Relaxed surfaces of Cs2Na2Si11SnAs10P2 (Pm)

Miller indices refer to the conventional cell with roughly a = 10.1 Å, b = 7.3 Å, c = 11.0 Å, beta = 106.7°. A slab's termination, or an adsorbate's site, needn't be the most stable one. Unless it was free, the lattice is the bulk crystal's, which may come from another functional.

A (001) slab (10 As, 2 Cs, 2 Na, 2 P, 11 Si and 1 Sn atoms), relaxed in r2SCAN with the first 12 atoms held:
28
Lattice="7.3357 0 0 0 10.1123 0 0 0 26.5674" pbc="T T F"
As 1.85 2.082 12.561
As 5.486 2.082 12.561
Si 1.854 5.888 12.598
Si 5.482 5.888 12.598
Si 0 8.895 12.937
Si 3.668 8.916 13.18
Si 0 1.018 13.627
Si 3.668 1.066 13.706
Si 1.799 4.016 13.991
Si 5.537 4.016 13.991
As 1.779 7.791 14.083
As 5.556 7.791 14.083
Na 3.668 6.673 8.356
As 1.698 8.823 9.154
As 5.638 8.823 9.154
Cs 0 1.976 9.414
Si 0 8.194 10.594
Sn 3.668 8.482 10.707
As 0 5.828 11.084
P 3.668 5.844 11.238
P 0 3.945 15.388
As 3.668 4.17 15.482
Si 0 1.643 15.855
Si 3.668 1.817 15.963
As 1.821 1.135 17.222
As 5.515 1.135 17.222
Cs 3.668 8.053 17.186
Na 0 3.208 18.253

A (001) slab (20 As, 4 Cs, 4 Na, 4 P, 22 Si and 2 Sn atoms), relaxed in r2SCAN with the first 28 atoms held:
56
Lattice="10.1123 0 0 0 14.6714 0 0 0 26.9247" pbc="T T F"
As 2.082 1.85 12.561
Si 5.888 1.854 12.598
As 2.082 5.486 12.561
Si 5.888 5.482 12.598
As 2.082 9.186 12.561
Si 5.888 9.189 12.598
As 2.082 12.821 12.561
Si 5.888 12.818 12.598
Si 8.895 0 12.937
Si 8.895 7.336 12.937
Si 8.916 3.668 13.18
Si 8.916 11.004 13.18
Si 1.018 0 13.627
Si 1.018 7.336 13.627
Si 1.066 3.668 13.706
Si 1.066 11.004 13.706
Si 4.016 1.799 13.991
Si 4.016 5.537 13.991
Si 4.016 9.134 13.991
Si 4.016 12.873 13.991
As 7.791 1.779 14.083
As 7.791 5.556 14.083
As 7.791 9.115 14.083
As 7.791 12.892 14.083
P 4 0 15.383
P 4 7.336 15.383
As 4.156 3.668 15.478
As 4.156 11.004 15.478
Na 6.779 3.668 8.282
As 8.882 1.691 9.182
As 8.882 5.645 9.182
As 8.986 9.016 9.246
As 8.986 12.991 9.246
Cs 2.11 7.404 9.302
Cs 2.11 14.604 9.302
Si 8.262 7.352 10.609
Sn 8.345 11.004 10.641
Si 8.262 14.655 10.609
Sn 8.513 3.668 10.705
As 5.858 -0.001 11.09
As 5.858 7.337 11.09
P 5.851 3.668 11.239
P 5.769 11.004 11.249
Si 1.71 0.023 15.854
Si 1.71 7.313 15.854
Si 1.8 11.004 15.925
Si 1.811 3.668 15.953
Cs 8.035 3.668 17.109
Cs 8.17 11.004 17.076
As 1.112 1.827 17.221
As 1.112 5.509 17.221
As 1.252 9.142 17.282
As 1.252 12.865 17.282
Na 3.397 0.423 18.145
Na 3.397 6.912 18.145
Na 3.236 11.004 18.352
